Relaxed structures from a DFT study of As on Si's site in Si3N4 (P63/m)

They can include metastable forms and reference structures, such as a clean host or a free molecule. Learned potentials proposed many of the starting structures, and made any amorphous part.

A periodic cell (AsN96Si71, net moment 1 μB), relaxed in HSE06:
168
Lattice="0 -13.173 0 11.4082 -6.5865 0 -3.8027 6.5865 11.6245" pbc="T T T"
N 8.63 -15.351 0.718
Si 5.432 -14.694 0.723
Si 10.033 -14.329 0.714
As 2.482 -14.197 0.726
N 5.188 -12.973 0.726
N 1.388 -11.228 0.727
N 8.987 -11.192 0.718
Si -0.198 -10.509 0.725
Si 7.399 -10.496 0.724
N 0.005 -8.788 0.723
N 7.619 -8.782 0.731
N 4.83 -8.749 0.734
Si 1.593 -8.104 0.728
Si 9.215 -8.108 0.727
Si 6.24 -7.739 0.739
N 1.409 -6.379 0.727
N 9.029 -6.382 0.726
N 5.186 -4.638 0.733
Si 3.6 -3.946 0.73
N 1.038 -2.18 0.727
N 3.86 -2.24 0.725
N 10.4 -17.586 2.183
Si 7.825 -15.854 2.172
N 6.244 -15.139 2.182
N 9.997 -13.371 2.158
Si 5.178 -12.013 2.182
Si 2.207 -11.608 2.231
Si 9.821 -11.645 2.168
N 3.808 -10.96 2.182
N 6.588 -11 2.172
Si 4.021 -9.248 2.183
N 2.43 -8.553 2.18
N 10.053 -8.55 2.184
N 6.211 -6.794 2.191
Si 1.381 -5.432 2.182
Si 8.997 -5.435 2.181
Si 6.023 -5.072 2.187
N 0.007 -4.385 2.178
N 2.787 -4.415 2.183
N 7.613 -4.396 2.176
Si 0.23 -2.67 2.199
N 2.326 -13.301 2.427
N 8.627 -15.354 3.621
Si 5.393 -14.69 3.632
Si 10.02 -14.32 3.605
N 5.217 -12.965 3.632
N 8.982 -11.196 3.617
Si -0.22 -10.479 3.644
Si 7.395 -10.498 3.626
N -0.009 -8.766 3.622
N 4.826 -8.757 3.637
N 7.613 -8.783 3.633
Si 1.589 -8.107 3.633
Si 9.206 -8.109 3.637
Si 6.233 -7.743 3.64
N 1.409 -6.381 3.633
N 9.021 -6.384 3.634
N 5.177 -4.615 3.631
Si 3.592 -3.909 3.637
N 3.8 -2.191 3.65
N 1.378 -11.131 3.677
N 1.027 -2.204 3.67
Si 2.41 -1.161 3.746
N -1.425 -6.787 5.047
Si 5.183 -12.017 5.085
Si 2.206 -11.645 5.114
N 3.802 -10.978 5.091
N 6.584 -10.994 5.077
Si 4.013 -9.261 5.085
N 2.43 -8.55 5.085
N 6.197 -6.791 5.089
Si 1.381 -5.434 5.087
Si 8.985 -5.434 5.087
Si -1.598 -5.064 5.071
Si 6.011 -5.067 5.085
N -0.004 -4.401 5.095
N 2.783 -4.412 5.088
N 7.602 -4.396 5.075
Si 0.206 -2.688 5.111
Si 7.811 -2.681 5.069
N -1.373 -1.972 5.094
N 6.228 -1.972 5.081
N -1.025 2.179 5.092
N 2.379 -0.199 5.174
N 8.622 -15.362 6.515
N 5.216 -12.968 6.537
N 8.975 -11.189 6.516
Si -0.215 -10.496 6.544
Si 7.39 -10.492 6.53
N -0.005 -8.78 6.52
N 4.821 -8.763 6.537
N 7.603 -8.777 6.54
Si 1.59 -8.107 6.536
Si 9.197 -8.107 6.544
Si -1.391 -7.745 6.481
Si 6.221 -7.74 6.539
N 1.411 -6.382 6.539
N 9.016 -6.382 6.539
N 5.173 -4.615 6.535
Si 3.588 -3.911 6.542
Si 5.392 -1.521 6.536
N 1.372 -11.191 6.564
N 1.018 -2.188 6.564
N 3.799 -2.196 6.555
Si 2.415 -1.159 6.595
N -1.427 -6.786 7.903
Si 5.183 -12.019 7.99
N 3.801 -10.979 7.996
N 6.58 -10.99 7.982
Si 4.013 -9.263 7.988
N 2.428 -8.556 7.988
N 6.186 -6.789 7.988
Si 1.379 -5.433 7.991
Si -1.599 -5.06 7.966
Si 6.009 -5.067 7.986
N -0.003 -4.395 7.997
N 2.783 -4.413 7.995
N 7.601 -4.401 7.978
Si 0.207 -2.68 8.01
Si 7.811 -2.688 7.968
N -1.373 -1.964 7.998
N 6.231 -1.974 7.985
N 2.393 -0.202 8.031
Si -2.422 1.153 7.992
Si 2.209 1.523 8.01
N -1.02 2.175 7.997
Si -1.393 -7.748 9.331
Si 7.385 -10.477 9.43
N -0.002 -8.778 9.425
N 4.825 -8.764 9.438
N 7.597 -8.765 9.445
Si 1.592 -8.104 9.44
Si 6.219 -7.731 9.44
N 1.414 -6.38 9.444
N 5.18 -4.613 9.441
N -2.426 -4.545 9.403
Si 3.593 -3.914 9.446
Si -2.214 -1.52 9.448
Si 5.403 -1.522 9.442
N -2.394 0.206 9.446
N 5.219 0.203 9.442
Si -0.211 2.678 9.447
N -2.777 4.383 9.409
N 1.023 -2.174 9.458
N 3.809 -2.199 9.456
Si 2.429 -1.158 9.469
N 1.376 1.975 9.462
N -1.476 -6.716 10.651
Si -1.596 -5.022 10.849
Si 5.195 -12.021 10.896
N 3.812 -10.981 10.897
N 6.597 -10.998 10.892
Si 4.024 -9.266 10.89
N 2.442 -8.552 10.889
N 6.195 -6.785 10.893
Si 1.375 -5.427 10.894
Si 6.019 -5.059 10.893
N 0.005 -4.375 10.903
N 2.785 -4.415 10.9
N 7.612 -4.385 10.896
Si 0.217 -2.663 10.909
Si 7.836 -2.67 10.879
N -1.373 -1.967 10.902
N 6.25 -1.964 10.894
N 2.408 -0.206 10.913
Si -2.421 1.154 10.897
Si 2.221 1.516 10.905
N -1.016 2.172 10.9

A periodic cell (AsN96Si71, charge -5), relaxed in HSE06:
168
Lattice="0 -13.173 0 11.4082 -6.5865 0 -3.8027 6.5865 11.6245" pbc="T T T"
N 8.626 -15.348 0.724
Si 5.324 -14.69 0.723
Si 10.018 -14.321 0.726
N 5.289 -12.94 0.728
N 8.957 -11.257 0.729
N 1.48 -11.012 0.728
Si -0.169 -10.494 0.729
Si 7.41 -10.449 0.728
N -0.005 -8.763 0.727
N 7.695 -8.753 0.73
N 4.861 -8.672 0.729
Si 1.594 -8.11 0.729
Si 9.454 -8.027 0.727
Si 6.339 -7.723 0.728
N 1.401 -6.387 0.725
N 8.776 -6.33 0.727
N 5.172 -4.741 0.723
Si 3.616 -3.865 0.722
N 0.858 -2.275 0.728
N 3.91 -2.288 0.72
As 0.137 -0.414 0.727
N 10.367 -17.543 2.174
Si 7.803 -15.825 2.18
N 6.262 -15.091 2.186
N 9.98 -13.381 2.181
Si 5.142 -12.017 2.173
Si 2.261 -11.657 2.182
Si 9.805 -11.638 2.189
N 6.576 -10.964 2.182
N 3.84 -10.888 2.18
Si 4.044 -9.207 2.165
N 2.452 -8.501 2.185
N 6.234 -6.795 2.212
Si 1.39 -5.437 2.18
Si 8.968 -5.423 2.169
Si 6.015 -5.079 2.172
N 0 -4.443 2.23
N 2.797 -4.448 2.18
N 7.594 -4.363 2.213
Si 0.173 -2.697 2.199
N 9.894 -8.847 2.297
N 2.685 -13.214 2.371
N 8.634 -15.352 3.64
Si 5.393 -14.678 3.613
Si 10.025 -14.321 3.626
N 1.381 -11.123 3.642
Si -0.206 -10.488 3.622
Si 7.377 -10.507 3.635
N -0.002 -8.767 3.628
N 4.809 -8.719 3.65
Si 9.172 -8.155 3.645
Si 1.596 -8.107 3.633
Si 6.227 -7.736 3.65
N 1.409 -6.388 3.646
N 9.018 -6.401 3.624
N 5.173 -4.628 3.631
Si 3.588 -3.892 3.61
N 1.034 -2.182 3.638
Si 2.449 -1.111 3.56
N 5.295 -12.948 3.655
N 8.94 -11.26 3.662
N 7.572 -8.791 3.711
N 3.819 -2.198 3.68
Si 5.19 -12.017 5.088
Si 2.205 -11.681 5.052
N 3.802 -10.984 5.088
N 6.577 -10.979 5.112
Si 4.01 -9.27 5.08
N 2.432 -8.551 5.092
N -1.405 -6.799 5.084
N 6.198 -6.784 5.105
Si 1.375 -5.428 5.083
Si 8.991 -5.445 5.07
Si -1.601 -5.075 5.1
Si 6.009 -5.06 5.078
N -0.009 -4.389 5.101
N 2.784 -4.417 5.079
N 7.608 -4.4 5.083
Si 0.221 -2.663 5.074
Si 7.815 -2.68 5.081
N -1.379 -1.97 5.115
N 6.236 -1.975 5.079
N 2.365 -0.222 5.118
N -1.02 2.171 5.08
N 8.625 -15.367 6.529
N 5.223 -12.968 6.545
N 1.381 -11.201 6.53
Si -0.205 -10.505 6.534
N 0.001 -8.79 6.513
N 4.823 -8.764 6.536
Si 1.589 -8.11 6.541
Si -1.386 -7.75 6.537
Si 6.227 -7.744 6.544
N 1.411 -6.384 6.535
N 9.012 -6.379 6.537
N 5.17 -4.615 6.532
Si 3.583 -3.902 6.527
N 3.801 -2.192 6.536
Si 5.394 -1.523 6.523
Si 2.41 -1.156 6.535
N 8.978 -11.211 6.556
Si 7.4 -10.501 6.556
N 7.608 -8.781 6.568
Si 9.201 -8.106 6.552
N 1.015 -2.192 6.551
Si 5.19 -12.032 8.008
N 3.809 -10.984 7.985
N 6.582 -10.993 8.006
Si 4.014 -9.265 7.991
N 2.435 -8.558 7.984
N -1.433 -6.815 7.955
N 6.2 -6.791 7.986
Si 1.384 -5.435 7.994
Si -1.6 -5.102 8.031
Si 6.006 -5.064 7.988
N -0.006 -4.404 8
N 2.772 -4.398 7.971
N 7.598 -4.386 7.977
Si 0.207 -2.69 8.001
Si 7.826 -2.658 8.007
N -1.371 -1.965 7.997
N 6.226 -1.974 7.964
N 2.393 -0.199 7.984
Si -2.425 1.164 7.991
Si 2.208 1.521 7.985
N -1.013 2.166 7.985
N 0.019 -8.787 9.384
N 4.831 -8.76 9.43
Si 6.223 -7.732 9.449
N 1.494 -6.364 9.426
N 5.136 -4.673 9.421
N -2.425 -4.54 9.44
Si 3.57 -3.92 9.447
N 3.768 -2.206 9.378
N 1.006 -2.139 9.433
Si 5.368 -1.57 9.433
Si 2.421 -1.15 9.432
N -2.396 0.201 9.427
N 1.375 1.961 9.437
N -2.767 4.404 9.442
Si 7.399 -10.486 9.462
N 7.603 -8.764 9.451
Si 1.592 -8.093 9.457
Si -1.351 -7.7 9.514
Si -2.206 -1.518 9.452
N 5.218 0.186 9.455
Si -0.21 2.691 9.457
N -1.114 -6.629 10.701
N 7.606 -4.442 10.849
N 6.091 -2.261 10.782
Si 5.166 -12.01 10.909
N 6.564 -10.954 10.909
N 3.793 -10.95 10.859
Si 4.001 -9.239 10.893
N 2.461 -8.505 10.885
N 6.178 -6.792 10.894
Si 1.338 -5.432 10.908
Si -1.542 -5.073 10.899
Si 6.003 -5.049 10.894
N 2.772 -4.379 10.9
N 0.036 -4.304 10.904
Si 7.779 -2.695 10.881
Si 0.241 -2.622 10.917
N -1.351 -1.914 10.898
N 2.431 -0.209 10.87
Si -2.412 1.151 10.895
Si 2.213 1.507 10.898
N -1.004 2.137 10.887

A periodic cell (AsN96Si71, charge -3), relaxed in HSE06:
168
Lattice="0 -13.173 0 11.4082 -6.5865 0 -3.8027 6.5865 11.6245" pbc="T T T"
As 0.692 -0.5 0.263
N 8.637 -15.368 0.723
Si 5.336 -14.714 0.728
Si 10.014 -14.323 0.723
N 5.266 -12.955 0.726
N 8.964 -11.222 0.734
N 1.467 -11.036 0.729
Si -0.172 -10.485 0.732
Si 7.378 -10.519 0.738
N -0.007 -8.762 0.726
N 7.571 -8.8 0.748
N 4.807 -8.7 0.721
Si 9.169 -8.162 0.717
Si 1.588 -8.092 0.727
Si 6.23 -7.726 0.728
N 1.382 -6.373 0.72
N 9.002 -6.414 0.72
N 5.173 -4.729 0.726
Si 3.609 -3.86 0.723
N 0.97 -2.342 0.745
N 3.902 -2.276 0.705
N 10.408 -17.586 2.174
Si 7.813 -15.847 2.176
N 6.267 -15.115 2.189
N 9.97 -13.386 2.181
Si 5.13 -12.036 2.181
Si 9.806 -11.661 2.183
Si 2.263 -11.646 2.207
N 6.571 -11.001 2.191
N 3.836 -10.899 2.177
Si 4.02 -9.215 2.178
N 10.011 -8.591 2.185
N 2.437 -8.503 2.185
N 6.233 -6.801 2.197
Si 1.388 -5.431 2.18
Si 9.003 -5.441 2.167
Si 6.019 -5.078 2.169
N -0.015 -4.426 2.22
N 2.795 -4.447 2.183
N 7.62 -4.399 2.176
Si 0.22 -2.707 2.194
N 2.616 -13.223 2.36
N 8.637 -15.365 3.634
Si 5.395 -14.694 3.619
Si 10.018 -14.324 3.634
N 8.969 -11.21 3.639
Si -0.2 -10.484 3.634
Si 7.382 -10.506 3.632
N -0.008 -8.765 3.631
N 4.82 -8.729 3.644
Si 1.588 -8.1 3.638
Si 9.2 -8.114 3.63
Si 6.239 -7.741 3.643
N 1.395 -6.382 3.644
N 9.027 -6.384 3.629
N 5.183 -4.626 3.627
Si 3.592 -3.899 3.612
N 1.025 -2.165 3.637
Si 2.454 -1.108 3.575
N 5.274 -12.963 3.654
N 1.389 -11.111 3.654
N 7.608 -8.789 3.657
N 3.816 -2.202 3.677
Si 5.189 -12.023 5.087
Si 2.211 -11.673 5.068
N 3.808 -10.981 5.089
N 6.582 -10.983 5.1
Si 4.011 -9.267 5.083
N 2.433 -8.543 5.092
N -1.419 -6.788 5.087
N 6.209 -6.789 5.095
Si 1.378 -5.426 5.085
Si 8.992 -5.429 5.078
Si -1.591 -5.06 5.086
Si 6.013 -5.062 5.076
N -0.001 -4.382 5.097
N 2.786 -4.418 5.08
N 7.608 -4.394 5.077
Si 0.228 -2.66 5.078
Si 7.815 -2.676 5.078
N -1.373 -1.97 5.089
N 6.234 -1.977 5.087
N 2.376 -0.215 5.123
N -1.016 2.178 5.086
N 8.624 -15.353 6.525
N 5.227 -12.972 6.546
N 1.385 -11.191 6.539
N 8.979 -11.195 6.537
Si -0.203 -10.499 6.541
Si 7.396 -10.494 6.545
N -0.002 -8.779 6.53
N 4.822 -8.764 6.538
N 7.607 -8.778 6.55
Si 1.59 -8.106 6.544
Si 9.2 -8.102 6.536
Si -1.387 -7.737 6.546
Si 6.223 -7.742 6.542
N 1.399 -6.38 6.54
N 9.02 -6.379 6.531
N 5.169 -4.621 6.529
Si 3.584 -3.91 6.529
N 1.018 -2.182 6.55
Si 5.395 -1.529 6.534
Si 2.417 -1.151 6.542
N 3.8 -2.197 6.552
Si 5.192 -12.028 8
N 3.81 -10.983 7.994
N 6.592 -10.998 8
Si 4.013 -9.264 7.994
N 2.432 -8.549 7.994
N -1.427 -6.786 7.986
N 6.185 -6.794 7.989
Si 1.369 -5.434 7.996
Si -1.599 -5.063 7.998
Si 6.007 -5.069 7.982
N -0.005 -4.388 7.989
N 2.774 -4.419 7.981
N 7.598 -4.405 7.956
Si 0.204 -2.674 7.992
Si 7.823 -2.69 7.982
N -1.375 -1.956 7.988
N 6.226 -1.99 7.985
N 2.39 -0.197 7.997
Si -2.417 1.159 7.989
Si 2.208 1.527 7.994
N -1.006 2.166 7.991
Si 7.403 -10.478 9.45
N -0.007 -8.762 9.422
N 4.836 -8.778 9.437
N 7.597 -8.761 9.45
N 1.399 -6.375 9.447
N 5.154 -4.642 9.424
N -2.399 -4.507 9.426
Si 3.581 -3.92 9.437
N 1.004 -2.151 9.438
N 3.768 -2.206 9.403
Si 5.365 -1.559 9.437
Si -2.215 -1.508 9.443
Si 2.415 -1.152 9.436
N -2.406 0.209 9.434
N 5.229 0.183 9.447
N 1.381 1.984 9.448
N -2.754 4.341 9.4
Si 1.587 -8.106 9.465
Si -1.408 -7.727 9.487
Si 6.215 -7.73 9.45
Si -0.22 2.695 9.468
N -1.524 -6.69 10.837
N 7.59 -4.393 10.846
Si 5.201 -12.034 10.901
N 3.819 -10.986 10.891
N 6.606 -10.998 10.905
Si 4.012 -9.261 10.896
N 2.47 -8.518 10.885
N 6.168 -6.784 10.898
Si 1.389 -5.439 10.916
Si -1.548 -4.993 10.892
Si 6.013 -5.042 10.89
N 0.044 -4.352 10.882
N 2.788 -4.406 10.892
Si 0.215 -2.643 10.9
Si 7.782 -2.617 10.888
N 6.065 -2.173 10.872
N -1.37 -1.938 10.893
N 2.427 -0.214 10.884
Si -2.433 1.179 10.892
Si 2.215 1.512 10.905
N -1.007 2.137 10.893

A periodic cell (AsN96Si71, charge -2, net moment 1 μB), relaxed in HSE06:
168
Lattice="0 -13.173 0 11.4082 -6.5865 0 -3.8027 6.5865 11.6245" pbc="T T T"
N 8.62 -15.343 0.718
Si 5.397 -14.69 0.726
Si 10.025 -14.33 0.721
N 5.211 -12.965 0.734
N 1.361 -11.223 0.746
N 8.975 -11.201 0.718
Si -0.218 -10.501 0.725
Si 7.385 -10.5 0.734
N -0.002 -8.782 0.715
N 4.819 -8.764 0.732
N 7.61 -8.786 0.728
Si 1.59 -8.113 0.729
Si 9.201 -8.106 0.729
Si 6.226 -7.748 0.726
N 1.406 -6.387 0.72
N 9.022 -6.38 0.726
N 5.177 -4.628 0.731
Si 3.597 -3.919 0.722
N 1.023 -2.182 0.718
N 3.807 -2.203 0.717
Si 2.429 -1.157 0.724
N -0.001 -4.406 2.146
N 10.311 -17.508 2.154
Si 7.821 -15.851 2.172
N 6.241 -15.148 2.169
N 2.417 -13.409 2.182
N 9.982 -13.373 2.168
Si 5.163 -12.02 2.207
Si 2.186 -11.677 2.243
Si 9.817 -11.65 2.167
N 3.778 -10.983 2.172
N 6.58 -10.996 2.185
Si 4.01 -9.27 2.2
N 2.417 -8.564 2.181
N 10.048 -8.552 2.18
N 6.223 -6.796 2.172
Si 1.382 -5.439 2.174
Si 8.973 -5.422 2.175
Si 6.012 -5.08 2.178
N 2.794 -4.435 2.172
N 7.591 -4.391 2.185
Si 0.218 -2.695 2.169
N 8.618 -15.337 3.628
Si 5.414 -14.691 3.629
Si 10.012 -14.302 3.631
N 5.237 -12.984 3.632
N 1.216 -11.278 3.597
N 9.006 -11.18 3.616
Si 7.404 -10.505 3.642
Si -0.267 -10.423 3.61
N 7.615 -8.781 3.628
N -0.006 -8.731 3.615
N 4.808 -8.714 3.622
Si 1.606 -8.1 3.648
Si 9.206 -8.103 3.635
Si 6.222 -7.748 3.631
N 1.405 -6.372 3.627
N 9.024 -6.37 3.634
N 5.177 -4.662 3.635
Si 3.604 -3.947 3.628
N 1.07 -2.291 3.608
N 3.851 -2.251 3.596
Si 2.467 -1.236 3.61
As 0.81 0.498 4.839
Si 5.145 -11.975 5.086
N 6.678 -11.063 5.086
N 3.908 -10.939 5.071
Si 4.003 -9.326 5.088
N 2.441 -8.509 5.085
N -1.447 -6.77 5.081
N 6.228 -6.798 5.087
Si 1.387 -5.443 5.091
Si 8.986 -5.406 5.086
Si 6.017 -5.086 5.087
Si -1.594 -5.048 5.086
N 0.006 -4.404 5.09
N 2.794 -4.428 5.087
N 7.594 -4.387 5.088
Si 0.233 -2.696 5.079
Si 7.819 -2.673 5.086
N -1.365 -1.992 5.082
N 6.235 -1.983 5.085
N 2.471 -0.346 5.058
N -1.09 2.295 5.086
N 8.606 -15.325 6.542
N 5.235 -12.976 6.542
Si 7.407 -10.506 6.531
N 7.615 -8.78 6.541
N -0.031 -8.72 6.539
N 4.811 -8.718 6.549
Si 1.59 -8.125 6.532
Si 9.204 -8.103 6.532
Si -1.403 -7.71 6.539
Si 6.22 -7.749 6.54
N 1.405 -6.379 6.546
N 9.035 -6.37 6.534
N 5.174 -4.648 6.538
Si 3.601 -3.929 6.54
N 1.033 -2.193 6.543
Si 5.41 -1.51 6.539
Si 2.467 -1.18 6.543
N 9.009 -11.177 6.554
Si -0.212 -10.441 6.579
N 3.836 -2.226 6.555
N 1.296 -11.086 6.658
Si 2.182 1.55 7.931
Si 5.167 -12.011 7.973
N 3.8 -10.971 8.025
N 6.593 -10.999 7.987
Si 4.01 -9.263 7.977
N 2.436 -8.527 7.999
N -1.428 -6.775 8.002
N 6.217 -6.792 7.998
Si 1.381 -5.437 7.994
Si -1.584 -5.052 8.006
Si 6.008 -5.075 7.993
N 0.008 -4.386 8.009
N 2.787 -4.417 7.995
N 7.587 -4.39 7.989
Si 0.217 -2.671 7.994
Si 7.817 -2.676 7.994
N -1.368 -1.963 7.991
N 6.232 -1.979 8
N 2.405 -0.206 7.98
Si -2.431 1.169 7.994
N -1.1 2.247 8.02
Si 7.392 -10.5 9.438
N 0.001 -8.78 9.448
N 4.821 -8.759 9.445
N 7.607 -8.782 9.445
Si 1.592 -8.105 9.441
Si -1.378 -7.74 9.444
Si 6.224 -7.745 9.442
N 5.168 -4.622 9.445
Si 3.586 -3.907 9.448
N 1.021 -2.171 9.45
N 3.801 -2.194 9.45
Si -2.211 -1.519 9.443
Si 5.393 -1.515 9.442
Si 2.423 -1.138 9.433
N -2.395 0.205 9.443
N 5.216 0.207 9.442
Si -0.202 2.667 9.437
N -2.79 4.423 9.447
N 1.401 -6.378 9.454
N -2.425 -4.605 9.458
N 1.37 1.949 9.466
Si 5.182 -12.017 10.891
N 3.802 -10.978 10.915
N 6.586 -10.997 10.89
Si 4.012 -9.263 10.89
N 2.429 -8.551 10.897
N -1.409 -6.791 10.899
N 6.197 -6.791 10.896
Si 1.372 -5.432 10.908
Si -1.599 -5.064 10.919
Si 6.011 -5.067 10.893
N -0.006 -4.388 10.903
N 2.777 -4.409 10.901
N 7.603 -4.391 10.888
Si 0.213 -2.674 10.903
Si 7.816 -2.674 10.893
N -1.374 -1.969 10.897
N 6.229 -1.971 10.899
N 2.403 -0.212 10.902
Si -2.419 1.156 10.894
Si 2.208 1.515 10.894
N -1.021 2.176 10.901

A periodic cell (AsN96Si71, charge +1), relaxed in HSE06:
168
Lattice="0 -13.173 0 11.4082 -6.5865 0 -3.8027 6.5865 11.6245" pbc="T T T"
N 8.63 -15.349 0.724
Si 5.445 -14.676 0.725
Si 10.031 -14.325 0.724
N 5.183 -12.967 0.725
N 1.371 -11.203 0.726
N 8.981 -11.201 0.725
Si -0.223 -10.492 0.726
Si 7.397 -10.496 0.725
N 0.002 -8.781 0.726
N 4.826 -8.752 0.728
N 7.609 -8.781 0.726
Si 1.593 -8.107 0.727
Si 9.197 -8.105 0.726
Si 6.232 -7.736 0.728
N 1.413 -6.381 0.726
N 9.02 -6.382 0.726
N 5.186 -4.616 0.727
Si 3.597 -3.962 0.727
N 1.004 -2.195 0.726
N 3.841 -2.22 0.726
As 2.435 -1.146 0.726
N 10.39 -17.584 2.18
Si 7.83 -15.85 2.179
N 6.243 -15.135 2.18
N 2.387 -13.352 2.213
N 10.002 -13.377 2.176
Si 5.187 -12.01 2.183
Si 9.81 -11.656 2.177
Si 2.212 -11.595 2.185
N 3.809 -10.966 2.176
N 6.59 -10.999 2.176
Si 4.021 -9.245 2.181
N 2.427 -8.561 2.18
N 10.037 -8.552 2.181
N 6.202 -6.789 2.181
Si 1.378 -5.438 2.181
Si 8.988 -5.434 2.18
Si 6.023 -5.067 2.185
N -0.001 -4.394 2.177
N 2.78 -4.408 2.179
N 7.61 -4.39 2.178
Si 0.193 -2.689 2.21
N 8.63 -15.348 3.631
Si 5.401 -14.687 3.633
Si 10.031 -14.325 3.629
N 5.204 -12.965 3.629
N 1.373 -11.198 3.637
N 8.982 -11.2 3.629
Si -0.218 -10.493 3.636
Si 7.396 -10.496 3.632
N 0.001 -8.78 3.632
N 4.825 -8.756 3.634
N 7.607 -8.781 3.63
Si 1.593 -8.107 3.635
Si 9.196 -8.103 3.637
Si 6.229 -7.737 3.635
N 1.412 -6.381 3.633
N 9.017 -6.38 3.634
N 5.18 -4.613 3.631
Si 3.596 -3.916 3.635
N 1.021 -2.174 3.638
N 3.805 -2.193 3.615
Si 2.425 -1.167 3.673
Si 5.184 -12.014 5.086
Si 2.213 -11.643 5.093
N 3.804 -10.973 5.082
N 6.587 -10.997 5.083
Si 4.016 -9.256 5.086
N 2.429 -8.556 5.086
N -1.406 -6.787 5.079
N 6.2 -6.788 5.086
Si 1.382 -5.43 5.086
Si 8.986 -5.431 5.087
Si -1.591 -5.062 5.082
Si 6.016 -5.064 5.088
N 0.002 -4.388 5.084
N 2.784 -4.406 5.084
N 7.607 -4.388 5.085
Si 0.208 -2.674 5.098
Si 7.819 -2.674 5.081
N -1.373 -1.968 5.087
N 6.232 -1.967 5.082
N 2.394 -0.199 5.095
N -1.019 2.178 5.087
N 8.626 -15.344 6.533
N 5.21 -12.966 6.536
N 1.374 -11.199 6.542
N 8.981 -11.199 6.534
Si -0.212 -10.495 6.54
Si 7.394 -10.495 6.536
N 0 -8.778 6.543
N 4.823 -8.758 6.538
N 7.606 -8.78 6.538
Si 1.594 -8.104 6.538
Si 9.197 -8.105 6.541
Si -1.379 -7.738 6.526
Si 6.227 -7.738 6.538
N 1.41 -6.379 6.538
N 9.017 -6.379 6.54
N 5.179 -4.612 6.538
Si 3.593 -3.91 6.539
N 1.022 -2.171 6.543
N 3.803 -2.193 6.534
Si 5.395 -1.517 6.536
Si 2.425 -1.152 6.551
Si 5.183 -12.016 7.99
N 3.804 -10.974 7.991
N 6.587 -10.997 7.989
Si 4.017 -9.259 7.989
N 2.429 -8.554 7.992
N -1.409 -6.785 7.982
N 6.199 -6.789 7.991
Si 1.382 -5.428 7.989
Si -1.59 -5.056 7.983
Si 6.014 -5.065 7.99
N 0.002 -4.387 7.994
N 2.785 -4.409 7.991
N 7.607 -4.389 7.993
Si 0.213 -2.67 7.996
Si 7.814 -2.675 7.978
N -1.373 -1.97 7.993
N 6.232 -1.967 7.989
N 2.397 -0.2 7.997
Si -2.421 1.156 7.991
Si 2.214 1.525 7.993
N -1.019 2.181 7.994
Si 7.387 -10.493 9.44
N 4.827 -8.762 9.442
N 7.607 -8.78 9.445
Si 1.599 -8.101 9.441
Si -1.378 -7.754 9.403
Si 6.228 -7.738 9.441
N 1.402 -6.378 9.445
N -2.429 -4.611 9.44
N 5.179 -4.614 9.444
Si 3.594 -3.91 9.443
N 1.022 -2.169 9.446
N 3.805 -2.195 9.445
Si -2.21 -1.52 9.443
Si 5.393 -1.517 9.439
Si 2.427 -1.151 9.447
N -2.391 0.206 9.445
N 5.213 0.207 9.443
N 1.377 1.974 9.448
Si -0.207 2.671 9.443
N -2.782 4.413 9.439
N 0.002 -8.779 9.461
Si 5.185 -12.02 10.896
N 3.807 -10.976 10.898
N 6.588 -10.998 10.896
Si 4.027 -9.264 10.893
N 2.441 -8.549 10.894
N -1.416 -6.766 10.864
N 6.199 -6.791 10.896
Si 1.384 -5.423 10.892
Si 6.008 -5.07 10.896
Si -1.591 -5.008 10.891
N 0.006 -4.379 10.9
N 2.787 -4.413 10.898
N 7.604 -4.394 10.899
Si 0.218 -2.659 10.899
Si 7.798 -2.689 10.867
N -1.375 -1.975 10.899
N 6.234 -1.965 10.895
N 2.4 -0.202 10.9
Si -2.425 1.148 10.896
Si 2.22 1.52 10.895
N -1.023 2.179 10.899
